Relaxed surfaces of ZrO2 (P42/mnm)

Miller indices refer to the conventional cell with roughly a = 4.9 Å, c = 3.3 Å. A slab's termination, or an adsorbate's site, needn't be the most stable one. Unless it was free, the lattice is the bulk crystal's, which may come from another functional.

A (110) slab (20 O and 10 Zr atoms), relaxed in r2SCAN:
30
Lattice="3.2572 0 0 0 6.884 0 0 0 31.4427" pbc="T T F"
O 0 0 7.5
Zr 1.629 0 8.617
O 1.629 2.165 8.697
O 1.629 4.719 8.697
Zr 0 3.442 8.984
O 0 0 10.167
O 0 3.442 10.944
Zr 0 0 12.183
O 1.629 1.364 12.267
O 1.629 5.52 12.267
Zr 1.629 3.442 12.357
O 0 3.442 13.618
O 0 0 14.375
Zr 1.629 0 15.721
O 1.629 2.123 15.721
Zr 0 3.442 15.721
O 1.629 4.761 15.721
O 0 0 17.067
O 0 3.442 17.825
Zr 1.629 3.442 19.086
O 1.629 1.364 19.176
O 1.629 5.52 19.176
Zr 0 0 19.26
O 0 3.442 20.498
O 0 0 21.275
Zr 0 3.442 22.458
O 1.629 2.165 22.746
O 1.629 4.719 22.746
Zr 1.629 0 22.826
O 0 0 23.942

A (100) slab (12 O and 6 Zr atoms), relaxed in r2SCAN:
18
Lattice="3.2572 0 0 0 4.8677 0 0 0 29.0606" pbc="T T F"
O 1.629 4.148 7.464
Zr 0 4.716 8.454
O 1.629 1.072 9.309
O 0 3.404 9.955
Zr 1.629 2.352 10.871
O 0 1.452 11.81
O 1.629 3.899 12.366
Zr 0 4.807 13.314
O 1.629 0.922 14.25
O 0 3.356 14.811
Zr 1.629 2.373 15.747
O 0 1.465 16.695
O 1.629 3.886 17.251
Zr 0 4.786 18.19
O 1.629 0.97 19.106
O 0 3.506 19.752
Zr 1.629 2.282 20.606
O 0 1.714 21.596
